Relaxed crystal structures

ZrFeCo (Imma), relaxed in PBE:
{"group": "Imma", "cell": {"a": 5.037, "b": 4.852, "c": 6.945}, "sites": [["Zr", "4e", 0, 0.25, 0.628], ["Fe", "4a", 0, 0, 0], ["Co", "4c", 0.25, 0.25, 0.25]]}

Co2ZrPb (Fm-3m), relaxed in PBE:
{"group": "Fm-3m", "cell": {"a": 6.381}, "sites": [["Zr", "4a", 0, 0, 0], ["Pb", "4b", 0.5, 0.5, 0.5], ["Co", "8c", 0.25, 0.25, 0.25]]}

ZrCo3 (P-4m2), relaxed in PBE:
{"group": "P-4m2", "cell": {"a": 4.812, "c": 6.877}, "sites": [["Co", "1a", 0, 0, 0], ["Zr", "1c", 0.5, 0.5, 0.5], ["Zr", "2g", 0, 0.5, 0.2214], ["Co", "4j", 0.2444, 0, 0.3708], ["Co", "4k", 0.2473, 0.5, 0.8738]]}

Zr2MnCo4Sn (I41/amd), relaxed in PBE:
{"group": "I4_1/amd", "origin": 1, "cell": {"a": 6.206, "c": 12.337}, "sites": [["Mn", "4a", 0, 0, 0], ["Sn", "4b", 0, 0, 0.5], ["Zr", "8e", 0, 0, 0.25], ["Co", "16f", 0.2352, 0.25, 0.125]]}

Zr2MnCo4Al (I41/amd), relaxed in PBE:
{"group": "I4_1/amd", "origin": 1, "cell": {"a": 6.08, "c": 12.146}, "sites": [["Mn", "4a", 0, 0, 0], ["Al", "4b", 0, 0, 0.5], ["Zr", "8e", 0, 0, 0.2498], ["Co", "16f", 0.2487, 0.25, 0.125]]}
